Relaxed structures from a DFT study of these cases:
- an O vacancy near the interface of amorphous Al2O3 on amorphous InGaZn4O7
- an O vacancy with added S near the interface of amorphous Al2O3 on amorphous InGaZn4O7

They can include metastable forms and reference structures, such as a clean host or a free molecule. Learned potentials proposed many of the starting structures, and made any amorphous part.

A periodic cell (Al52Ga11In11O154SZn44, charge +2), relaxed in r2SCAN:
273
Lattice="11 0 0 0 11 0 0 0 25.5228" pbc="T T T"
O 2.217 0.343 0.01
Al 3.656 1.372 0.04
Zn 3.6 4.409 0.057
Zn 0.572 1.328 0.185
O 5.551 3.923 0.172
O 8.585 7.761 0.191
Al 10.713 4.585 0.357
Zn 2.289 6.973 0.363
Zn 10.543 7.916 0.417
Zn 5.114 8.655 0.387
Ga 6.668 0.509 0.528
O 7.029 9.74 0.598
In 7.577 5.823 0.667
O 3.234 8.853 0.794
Zn 8.625 2.328 1.412
O 2.995 5.606 1.445
O 6.019 7.205 1.439
O 3.967 1.893 1.702
O 10.419 1.554 1.808
O 6.889 1.367 2.138
O 7.755 3.994 2.055
O 10.851 4.471 2.147
O 0.864 7.614 2.092
In 7.738 8.447 2.136
In 5.713 3.195 2.264
Zn 4.466 6.523 2.377
Zn 1.347 5.707 2.559
O 8.699 6.599 2.589
Zn 2.353 8.895 2.598
Zn 10.63 10.892 2.754
Ga 3.03 0.953 3.004
O 9.512 9.339 2.999
O 1.631 10.681 3.001
Zn 0.305 2.77 3.153
O 4.851 4.865 3.303
Zn 10.451 7.639 3.492
In 8.905 4.804 3.646
O 3.764 7.899 3.614
O 6.929 9.58 3.668
O 2.129 2.402 3.795
O 4.357 10.977 3.813
Zn 6.282 0.621 3.856
O 5.473 2.503 4.366
O 1.913 5.447 4.438
Zn 5.228 8.958 4.401
In 3.402 3.826 4.611
Ga 8.613 9.985 4.645
O 10.146 3.344 4.691
O 10.239 0.149 4.788
Zn 5.711 5.721 4.812
O 0.896 8.386 4.842
Zn 2.572 7.279 5.046
Zn 1.04 10.347 4.994
O 9.901 6.318 5.069
O 7.526 4.985 5.285
O 7.627 0.414 5.389
O 6.312 7.359 5.544
Zn 4.197 0.478 5.69
In 0.329 4.797 5.712
Zn 9.355 1.547 5.915
Ga 8.076 6.82 5.928
O 8.843 8.633 5.91
O 4.59 4.644 6.067
O 2.337 0.151 6.185
In 6.395 3.205 6.171
O 4.996 9.727 6.183
O 1.734 3.512 6.628
In 10.726 7.959 6.555
O 3.197 7.664 6.829
Zn 6.559 10.774 6.901
O 5.311 1.431 7.01
Zn 1.421 1.588 6.989
Zn 5.243 8.078 7.141
O 8.137 2.458 7.169
O 0.466 6.117 7.409
Zn 2.738 9.546 7.402
O 10.619 1.381 7.595
O 0.776 9.239 7.733
O 8.548 6.761 7.797
Zn 4.591 5.112 7.931
O 6.145 4.006 8.197
Zn 2.167 6.783 8.181
Zn 4.159 1.145 8.53
Ga 1.893 3.786 8.466
O 5.519 6.77 8.53
O 6.613 9.64 8.464
Zn 9.645 2.792 8.555
Zn 10.925 10.725 8.576
Zn 6.916 2.334 8.814
Zn 7.216 5.513 8.842
O 2.49 2.075 8.853
Zn 10.149 5.632 8.868
O 3.737 10.277 8.921
O 3.009 5.094 9.069
In 8.04 8.364 9.126
O 0.331 3.922 9.407
O 8.735 4.385 9.421
O 9.369 9.93 9.644
O 5.587 1.333 9.926
O 2.532 7.654 9.863
O 8.518 1.931 10.065
Zn 4.6 7.402 10.064
Zn 5.598 10.238 10.098
O 10.568 6.962 10.223
O 1.017 10.946 10.222
O 7.484 6.866 10.559
Ga 8.487 0.241 10.743
In 2.722 9.691 10.692
In 1.986 1.693 10.9
Ga 1.186 7.172 11.025
O 6.504 3.772 11.14
Ga 8.344 3.542 11.161
Zn 3.289 4.965 11.162
Zn 10.674 9.76 11.224
Zn 0.24 4.385 11.338
O 4.643 8.925 11.27
Ga 5.267 2.417 11.36
O 7.068 10.363 11.401
O 3.571 3.113 11.515
Zn 9.14 6.872 11.594
Zn 6.39 5.655 11.714
O 4.603 6.237 11.662
O 3.315 0.367 11.863
O 9.443 4.89 11.943
O 1.163 8.753 11.954
O 9.707 0.167 12.127
O 0.564 2.623 12.097
O 1.613 5.687 12.074
O 9.37 8.478 12.647
O 8.405 2.401 12.845
Zn 4.76 7.827 12.921
Zn 7.73 9.455 12.938
Ga 10.141 1.726 12.977
O 5.473 1.728 13.194
Al 3.93 0.554 13.465
Zn 0.038 8.654 13.63
Zn 9.808 5.343 13.818
O 3.039 7.54 13.849
S 6.874 5.061 13.899
Al 1.969 6.114 13.985
Ga 7.175 1.791 14.08
Zn 1.413 2.755 14.131
Zn 4.172 3.2 14.142
O 6.415 8.412 14.115
O 2.721 4.474 14.243
O 8.095 6.178 14.216
O 0.202 6.766 14.19
O 0.103 1.226 14.386
O 3.017 1.657 14.399
O 10.653 3.814 14.441
O 4.247 10.032 14.354
O 7.25 10.847 14.525
O 1.289 9.648 14.778
Al 2.902 8.908 14.947
Al 5.832 9.858 15.237
Al 7.542 7.569 15.319
Al 0.411 0.009 15.536
O 7.899 1.889 15.815
O 5.205 3.159 15.808
O 1.745 6.109 15.917
Al 0.102 6.851 16.037
O 9.2 7.799 16.003
O 9.752 10.408 15.977
Al 8.183 0.173 16.075
Al 2.745 4.642 16.145
Al 5.976 4.875 16.137
O 4.321 5.59 16.094
Al 10.784 3.848 16.16
O 1.509 3.312 16.282
O 6.648 6.545 16.387
O 5.445 0.171 16.553
O 3.314 8.443 16.586
O 6.731 9.004 16.599
O 10.204 5.475 16.691
O 0.984 0.576 17.015
Al 5.008 1.856 17.017
O 7.529 4.287 16.984
O 0.456 8.295 17.085
Al 9.85 9.029 17.081
O 9.906 2.925 17.298
Al 1.708 2.028 17.509
Al 8.048 2.62 17.532
Al 3.649 6.465 17.538
Al 8.708 5.402 17.675
O 7.817 0.077 17.81
O 3.426 1.62 17.835
Al 2.056 8.699 17.838
O 3.051 4.73 17.937
Al 6.491 7.497 17.915
Al 6.183 10.343 18.024
O 6.244 2.442 18.182
O 5.116 6.535 18.542
O 7.878 6.647 18.639
O 2.518 7.234 18.646
O 9.535 9.473 18.745
O 2.343 10.112 18.82
O 1.179 2.909 18.949
O 5.945 8.869 19.002
O 8.831 1.958 19.14
Al 3.431 0.459 19.234
Al 10.275 3.081 19.158
O 9.262 4.604 19.197
O 5.194 0.226 19.338
Al 9.014 0.2 19.315
Al 2.545 4.174 19.524
Al 5.82 3.116 19.743
O 4.005 3.103 20.101
O 6.533 4.706 20.115
O 1.18 5.313 20.07
O 0.811 8.464 20.126
Al 10.083 8.535 20.125
Al 8.253 5.652 20.236
Al 5.258 5.923 20.187
O 10.742 0.301 20.274
Al 2.066 6.985 20.348
Al 1.271 10.199 20.404
O 9.434 7.015 20.534
Al 5.055 8.673 20.567
O 7.808 10.808 20.59
O 3.614 5.581 20.663
O 2.525 0.483 20.78
Al 6.175 0.382 20.934
O 10.603 3.051 20.98
O 3.343 8.354 20.987
O 5.978 2.11 21.178
O 5.914 7.218 21.199
Al 0.61 4.411 21.449
Al 10.801 1.451 21.709
O 9.599 9.227 21.692
O 5.326 10.006 21.657
Al 4.317 2.652 21.862
O 2.224 3.788 22.052
O 8.399 5.595 22.082
O 1.858 6.662 22.15
Al 9.08 7.329 22.247
Al 8.451 10.496 22.267
O 1.015 10.103 22.354
O 9.277 1.149 22.544
Al 3.318 5.355 22.532
Al 2.41 0.346 22.581
O 4.024 1.166 22.779
O 4.757 4.115 22.814
Al 3.005 8.095 22.763
O 6.868 0.344 22.984
O 1.125 1.631 22.963
O 10.816 4.851 22.983
O 7.672 7.995 23.018
Al 6.013 7.265 23.105
O 4.249 6.855 23.159
O 10.479 7.532 23.332
O 7.587 3.405 23.405
Al 8.993 4.597 23.37
Al 10.67 9.354 23.39
Al 5.101 10.577 23.401
O 3.298 9.869 23.501
Al 7.929 1.686 23.557
Al 0.853 6.377 23.681
Al 1.688 3.279 23.787
O 9.007 9.98 23.936
Al 6.076 4.248 24.006
O 2.316 5.115 24.103
O 5.785 8.894 24.108
O 6.567 5.915 24.217
O 1.973 7.891 24.239
Al 7.743 8.915 24.585
O 3.079 2.761 24.747
Al 2.161 9.597 25.026
O 5.08 0.424 25.096
O 0.437 3.171 25.115
O 9.101 4.74 25.149
O 0.34 9.579 25.104
O 8.025 1.492 25.282
O 0.378 6.153 25.447

A periodic cell (Al52Ga11In11O154SZn44, charge +2), relaxed in r2SCAN:
273
Lattice="11 0 0 0 11 0 0 0 25.5228" pbc="T T T"
O 2.19 0.328 0.032
Zn 3.584 4.405 0.043
Al 3.63 1.361 0.059
Zn 0.557 1.329 0.201
O 5.542 3.921 0.172
O 8.558 7.746 0.181
Al 10.691 4.579 0.366
Zn 2.259 6.972 0.391
Zn 10.52 7.9 0.414
Zn 5.099 8.644 0.399
Ga 6.658 0.506 0.515
O 7.008 9.734 0.604
In 7.553 5.812 0.651
O 3.22 8.843 0.807
Zn 8.63 2.322 1.414
O 3.001 5.595 1.45
O 6.03 7.197 1.452
O 3.966 1.886 1.717
O 10.426 1.559 1.839
O 6.89 1.377 2.123
O 7.764 4.002 2.067
O 0.886 7.601 2.082
In 7.759 8.452 2.132
O 10.851 4.474 2.161
In 5.71 3.197 2.263
Zn 4.473 6.508 2.377
Zn 1.36 5.7 2.58
O 8.745 6.629 2.606
Zn 2.364 8.887 2.635
Zn 10.718 10.897 2.79
Ga 3.054 0.947 3.041
O 9.546 9.367 2.98
O 1.676 10.673 3.059
Zn 0.337 2.772 3.167
O 4.886 4.867 3.331
Zn 10.477 7.655 3.49
In 8.954 4.82 3.637
O 3.809 7.893 3.625
O 6.965 9.584 3.683
Zn 6.34 0.597 3.822
O 2.161 2.417 3.816
O 4.418 10.963 3.796
O 5.474 2.473 4.39
Zn 5.251 8.967 4.418
O 1.953 5.457 4.452
In 3.429 3.845 4.641
Ga 8.677 9.998 4.626
O 10.198 3.355 4.717
O 10.303 0.158 4.805
Zn 5.739 5.774 4.829
O 0.949 8.361 4.812
O 9.956 6.307 5.082
Zn 2.625 7.285 5.071
Zn 1.073 10.32 5.162
O 7.559 5.017 5.264
O 7.693 0.437 5.365
Zn 4.34 0.594 5.645
O 6.362 7.392 5.593
In 0.379 4.819 5.75
Zn 9.441 1.577 5.885
Ga 8.138 6.848 5.934
O 8.921 8.645 5.865
O 2.489 0.271 6.145
In 6.463 3.252 6.136
O 4.657 4.649 6.081
O 5.032 9.774 6.192
In 10.788 7.948 6.557
O 1.838 3.58 6.656
O 3.317 7.713 6.829
Zn 1.521 1.656 6.95
Zn 6.644 10.778 6.885
O 5.434 1.457 7.041
O 8.213 2.484 7.109
Zn 5.382 8.161 7.234
Zn 2.891 9.619 7.335
O 0.592 6.171 7.437
O 0.848 9.486 7.405
O 10.715 1.49 7.55
O 8.701 6.831 7.767
Zn 4.692 5.11 7.947
O 6.266 4.031 8.192
Zn 2.357 6.803 8.203
O 6.705 9.529 8.373
Zn 4.22 1.178 8.532
Zn 9.725 2.867 8.516
Ga 1.977 3.824 8.509
O 5.604 6.742 8.524
Zn 0.053 10.813 8.536
Zn 6.991 2.309 8.719
O 2.57 2.114 8.897
Zn 7.31 5.588 8.857
Zn 10.245 5.708 8.913
O 3.868 10.288 8.906
O 3.132 5.11 9.097
In 8.314 8.462 9.152
O 8.811 4.44 9.345
O 0.409 3.992 9.422
O 9.53 10.087 9.591
O 5.694 1.359 9.875
O 2.406 7.68 9.865
O 8.559 1.994 10.004
Zn 5.686 10.232 10.026
O 1.136 10.93 10.166
O 10.428 7.103 10.257
Zn 5.484 7.332 10.345
O 7.502 7.02 10.452
In 2.826 9.597 10.645
Ga 8.599 0.322 10.734
In 2.058 1.668 10.931
Ga 1.082 7.237 11.03
Ga 8.433 3.59 11.084
Zn 3.457 5.161 11.111
O 7.243 10.241 11.212
Ga 5.449 2.404 11.349
O 6.611 3.871 11.268
O 4.768 8.878 11.25
Zn 10.792 9.933 11.317
Zn 0.39 4.388 11.383
O 3.747 3.2 11.516
Zn 9.009 6.919 11.72
O 3.318 0.284 11.83
O 9.564 4.865 11.859
O 4.917 6.184 11.884
O 1.7 5.753 12.015
O 1.178 8.791 12.008
O 9.81 0.372 12.102
O 0.718 2.65 12.167
Zn 6.528 5.398 12.543
O 9.376 8.632 12.632
O 8.414 2.454 12.838
O 5.652 1.315 12.907
Zn 7.702 9.563 12.949
Zn 4.719 7.876 12.978
Ga 10.179 1.927 13.101
Al 4.072 0.507 13.375
Zn 4.009 3.396 13.523
O 7.974 6.238 13.584
Zn 0.003 8.604 13.654
Zn 9.622 5.219 13.801
O 2.992 7.541 13.854
Al 1.93 6.107 13.987
Ga 7.128 1.844 14.052
O 6.397 8.424 14.087
Zn 1.528 2.599 14.227
O 2.587 4.456 14.216
O 0.149 6.667 14.157
O 3.267 1.745 14.253
S 6.051 3.934 14.301
O 0.195 1.153 14.37
O 10.462 3.656 14.402
O 4.211 9.99 14.355
O 7.22 10.823 14.554
O 1.216 9.584 14.849
Al 7.582 7.336 14.965
Al 2.847 8.902 14.958
Al 5.798 9.838 15.249
Al 0.335 10.953 15.57
O 7.86 1.878 15.841
O 9.109 7.774 15.826
O 1.73 6.051 15.94
O 4.252 5.781 15.968
Al 0.086 6.766 16
O 9.681 10.376 15.985
Al 8.128 0.175 16.087
Al 10.737 3.784 16.115
Al 2.888 4.514 16.084
O 1.476 3.257 16.246
O 6.741 6.49 16.223
O 4.615 3.393 16.317
Al 5.797 4.962 16.41
O 5.357 0.209 16.545
O 10.092 5.421 16.576
O 3.176 8.416 16.613
O 6.492 9 16.674
O 0.888 0.558 17.042
Al 9.713 8.934 17.019
Al 4.862 1.823 17.134
O 7.377 4.247 17.104
O 0.323 8.192 17.098
O 9.845 2.927 17.297
Al 3.498 6.564 17.389
Al 1.618 2.006 17.533
Al 7.967 2.579 17.553
Al 8.632 5.368 17.635
O 7.728 0.022 17.812
Al 6.454 7.505 17.785
O 3.294 1.543 17.921
O 3.012 4.771 17.89
Al 1.901 8.665 17.871
Al 6.072 10.283 18.006
O 6.186 2.347 18.233
O 5.108 6.408 18.331
O 7.829 6.655 18.562
O 2.478 7.229 18.663
O 9.469 9.436 18.7
O 2.22 10.072 18.84
O 1.115 2.949 18.932
O 5.844 8.793 19.011
O 8.787 1.927 19.131
Al 10.214 3.083 19.146
O 9.223 4.614 19.174
O 5.098 0.155 19.349
Al 8.942 0.161 19.288
Al 3.336 0.373 19.265
Al 2.52 4.198 19.484
Al 5.778 3.109 19.756
O 3.965 3.132 20.082
O 6.492 4.708 20.081
O 1.155 5.303 20.079
Al 5.217 5.936 20.064
O 0.742 8.425 20.128
Al 10.012 8.524 20.095
Al 8.197 5.651 20.206
O 10.679 0.264 20.276
Al 2.035 6.973 20.359
Al 1.193 10.161 20.436
O 9.341 7.019 20.504
O 3.589 5.603 20.622
Al 5.005 8.665 20.582
O 7.749 10.79 20.587
O 2.452 0.45 20.802
Al 6.111 0.363 20.916
O 10.562 3.03 20.969
O 3.287 8.365 21.001
O 5.904 2.087 21.179
O 5.859 7.185 21.16
Al 0.597 4.367 21.441
Al 10.753 1.429 21.699
O 9.554 9.207 21.681
O 5.291 9.99 21.678
Al 4.23 2.656 21.854
O 2.225 3.755 22.048
O 8.386 5.568 22.066
O 1.838 6.643 22.156
Al 9.043 7.312 22.23
Al 8.406 10.478 22.259
O 0.967 10.077 22.368
O 9.236 1.128 22.537
Al 3.306 5.353 22.517
Al 2.361 0.33 22.598
O 3.968 1.161 22.781
O 4.726 4.107 22.81
Al 2.971 8.089 22.775
O 6.834 0.331 23.003
O 1.076 1.621 22.966
O 10.812 4.811 22.982
O 7.631 7.976 22.999
Al 5.98 7.242 23.081
O 4.221 6.852 23.152
O 10.448 7.503 23.316
O 7.565 3.39 23.401
Al 8.98 4.577 23.358
Al 10.627 9.328 23.393
Al 5.069 10.574 23.41
O 3.261 9.861 23.517
Al 7.901 1.671 23.557
Al 0.834 6.357 23.681
Al 1.659 3.271 23.793
O 8.969 9.955 23.929
Al 6.053 4.234 23.991
O 2.296 5.098 24.096
O 5.76 8.878 24.116
O 6.539 5.902 24.204
O 1.947 7.872 24.252
Al 7.699 8.896 24.573
O 3.045 2.747 24.765
Al 2.132 9.581 25.043
O 5.057 0.422 25.103
O 0.414 3.165 25.131
O 9.083 4.731 25.142
O 0.308 9.557 25.106
O 8.023 1.486 25.283
O 0.356 6.141 25.447

A periodic cell (Al52Ga11In11O154SZn44, charge +2), relaxed in r2SCAN:
273
Lattice="11 0 0 0 11 0 0 0 25.5228" pbc="T T T"
O 2.222 0.356 0.007
Zn 3.635 4.438 0.038
Al 3.665 1.385 0.055
Zn 0.593 1.357 0.216
O 5.596 3.964 0.164
O 8.585 7.754 0.171
Al 10.728 4.599 0.365
Zn 2.278 7.003 0.402
Zn 10.544 7.909 0.409
Zn 5.125 8.655 0.395
Ga 6.683 0.517 0.524
In 7.577 5.815 0.648
O 7.036 9.746 0.605
O 3.247 8.866 0.807
Zn 8.653 2.333 1.419
O 3.023 5.612 1.444
O 6.048 7.203 1.433
O 3.991 1.909 1.711
O 10.445 1.568 1.834
O 6.912 1.386 2.131
O 7.783 4.005 2.065
O 0.904 7.613 2.065
In 7.771 8.452 2.135
O 10.873 4.489 2.155
In 5.732 3.204 2.271
Zn 4.496 6.524 2.374
Zn 1.381 5.709 2.575
O 8.759 6.622 2.581
Zn 2.375 8.905 2.641
Zn 10.715 10.908 2.804
Ga 3.069 0.959 3.031
O 9.55 9.368 2.987
O 1.682 10.693 3.038
Zn 0.348 2.791 3.166
O 4.904 4.878 3.319
Zn 10.49 7.66 3.471
In 8.953 4.83 3.645
O 3.812 7.896 3.617
O 6.969 9.562 3.686
Zn 6.355 0.591 3.823
O 2.173 2.433 3.796
O 4.433 10.967 3.769
O 5.46 2.483 4.402
O 1.948 5.457 4.447
Zn 5.245 8.979 4.427
In 3.441 3.854 4.624
Ga 8.673 9.993 4.643
O 10.2 3.37 4.708
O 10.298 0.16 4.812
Zn 5.748 5.777 4.825
O 0.963 8.375 4.778
O 9.951 6.325 5.074
Zn 2.631 7.274 5.06
Zn 1.078 10.338 5.156
O 7.563 5.016 5.276
O 7.674 0.42 5.372
Zn 4.356 0.627 5.616
O 6.367 7.394 5.588
In 0.367 4.84 5.752
Zn 9.429 1.596 5.884
O 8.922 8.643 5.896
Ga 8.133 6.849 5.959
O 2.495 0.321 6.109
O 4.649 4.666 6.071
In 6.448 3.259 6.162
O 4.963 9.763 6.202
In 10.81 7.973 6.522
O 1.81 3.603 6.66
O 3.278 7.673 6.828
Zn 1.502 1.674 6.932
Zn 6.617 10.742 6.876
O 5.439 1.445 7.05
O 8.209 2.503 7.126
Zn 5.384 8.117 7.227
Zn 2.97 9.627 7.229
O 0.884 9.505 7.359
O 0.514 6.191 7.463
O 10.709 1.512 7.567
O 8.621 6.785 7.806
Zn 4.638 5.111 7.939
O 6.183 3.99 8.231
Zn 2.288 6.841 8.211
O 6.724 9.501 8.355
Zn 4.196 1.189 8.514
Zn 9.677 2.867 8.535
Ga 1.919 3.838 8.508
Zn 0.032 10.806 8.465
O 5.546 6.724 8.56
Zn 6.963 2.276 8.705
O 2.551 2.138 8.891
Zn 7.238 5.553 8.858
Zn 10.141 5.717 8.924
O 3.853 10.286 8.872
O 3.059 5.148 9.081
In 8.278 8.416 9.219
O 0.348 4.024 9.416
O 8.732 4.407 9.413
O 9.535 10.071 9.569
O 5.684 1.307 9.874
O 2.205 7.703 9.892
Zn 5.636 10.168 9.954
O 8.526 1.957 10.068
O 1.145 10.944 10.107
O 10.229 7.114 10.329
Zn 5.445 7.28 10.382
O 7.422 6.982 10.526
In 2.803 9.572 10.566
Ga 8.521 0.247 10.678
In 2.05 1.673 10.92
Zn 3.36 5.204 11.048
Ga 8.363 3.568 11.128
Ga 0.902 7.243 11.069
O 7.228 10.069 11.119
O 4.693 8.83 11.236
Zn 10.851 10.078 11.24
Ga 5.403 2.347 11.337
O 3.697 3.198 11.414
O 6.549 3.806 11.43
Zn 0.307 4.34 11.383
O 3.289 0.228 11.758
Zn 8.865 6.824 11.821
O 9.505 4.835 11.912
O 4.809 6.124 11.944
O 1.605 5.745 11.99
O 0.541 2.538 12.076
O 0.887 8.759 12.094
O 9.59 0.148 12.192
Zn 6.403 5.358 12.596
O 5.593 1.273 12.888
O 8.35 2.436 12.937
Zn 7.556 9.613 12.929
Zn 4.691 7.865 12.989
Ga 10.066 1.76 13.067
Al 4 0.489 13.32
O 8.89 8.222 13.308
Zn 3.854 3.435 13.356
Zn 10.783 8.535 13.726
O 7.784 5.888 13.766
O 2.936 7.563 13.813
Zn 9.537 5.07 13.858
Al 1.885 6.13 13.937
O 3.081 1.764 14.002
Ga 7.065 1.762 14.119
O 6.294 8.416 14.112
Zn 1.373 2.598 14.197
O 2.523 4.488 14.201
O 0.136 6.593 14.203
O 0.114 1.067 14.337
O 4.144 10.033 14.376
O 10.514 3.607 14.454
O 7.146 10.831 14.549
S 5.657 3.589 14.788
Al 7.798 7.412 14.763
Al 2.782 8.912 14.931
O 1.121 9.521 14.867
Al 5.755 9.807 15.256
Al 0.266 10.912 15.578
O 7.848 1.796 15.9
O 4.541 3.038 15.927
O 4.335 5.64 15.942
O 9.283 7.658 15.923
Al 2.834 4.519 16.048
O 1.829 6.124 15.988
Al 0.117 6.786 16.04
O 9.619 10.326 16.031
O 6.839 6.754 16.148
Al 8.02 0.053 16.171
O 1.496 3.233 16.244
Al 10.761 3.752 16.162
O 5.334 0.16 16.594
Al 5.981 5.307 16.555
O 3.239 8.423 16.566
O 10.246 5.383 16.676
O 6.774 9.204 16.677
O 0.895 0.544 17.011
O 7.474 4.354 17.085
Al 9.78 8.904 17.079
Al 4.872 1.766 17.151
O 0.408 8.204 17.177
O 9.851 2.901 17.331
Al 3.489 6.531 17.299
Al 1.619 1.983 17.532
Al 7.99 2.589 17.549
Al 8.768 5.415 17.675
Al 6.603 7.636 17.74
O 3.091 4.726 17.842
O 7.722 0.161 17.931
O 3.308 1.573 17.927
Al 2.001 8.688 17.881
Al 6.115 10.355 18.069
O 6.149 2.485 18.157
O 5.269 6.361 18.17
O 7.913 6.713 18.546
O 2.624 7.255 18.657
O 9.473 9.473 18.726
O 2.298 10.107 18.843
O 1.131 2.953 18.917
O 5.807 8.812 18.94
O 8.771 2.007 19.21
Al 10.233 3.103 19.18
O 9.294 4.661 19.215
Al 8.963 0.224 19.331
Al 3.381 0.424 19.297
O 5.149 0.229 19.382
Al 2.555 4.199 19.424
Al 5.8 3.15 19.749
Al 5.283 5.98 19.98
O 3.988 3.146 20.072
O 6.544 4.745 20.051
O 1.226 5.316 20.056
O 0.8 8.45 20.107
Al 10.065 8.561 20.105
Al 8.243 5.687 20.225
O 10.717 0.3 20.274
Al 2.114 6.984 20.34
Al 1.241 10.186 20.437
O 9.381 7.061 20.512
O 3.668 5.645 20.579
Al 5.029 8.702 20.567
O 7.781 10.8 20.619
O 2.476 0.49 20.81
Al 6.165 0.416 20.991
O 10.624 3.054 20.987
O 3.319 8.404 20.995
O 5.913 7.227 21.093
O 5.945 2.146 21.176
Al 0.67 4.393 21.433
Al 10.801 1.453 21.715
O 9.62 9.241 21.695
O 5.324 10.01 21.675
Al 4.247 2.698 21.852
O 2.296 3.773 22.044
O 8.433 5.601 22.073
O 1.893 6.655 22.136
Al 9.093 7.341 22.237
Al 8.451 10.49 22.276
O 1.008 10.109 22.368
O 9.28 1.145 22.549
Al 3.369 5.383 22.496
Al 2.4 0.36 22.609
O 4.015 1.184 22.765
O 4.777 4.142 22.797
Al 3.012 8.116 22.767
O 6.859 0.371 22.983
O 1.123 1.654 22.973
O 10.871 4.835 22.971
O 7.669 8.024 22.971
O 4.276 6.888 23.112
Al 6.029 7.273 23.056
O 10.498 7.524 23.315
O 7.615 3.417 23.391
Al 9.036 4.598 23.354
Al 10.67 9.351 23.398
Al 5.096 10.587 23.416
O 3.299 9.885 23.514
Al 7.939 1.699 23.559
Al 0.889 6.376 23.675
Al 1.711 3.304 23.797
O 9.001 9.975 23.942
Al 6.101 4.267 23.978
O 2.354 5.127 24.081
O 5.798 8.9 24.11
O 6.585 5.937 24.179
O 1.995 7.889 24.24
Al 7.731 8.911 24.579
O 3.106 2.776 24.752
Al 2.168 9.601 25.042
O 5.088 0.439 25.1
O 0.468 3.192 25.133
O 9.124 4.747 25.136
O 0.347 9.568 25.105
O 8.039 1.503 25.282
O 0.397 6.156 25.434
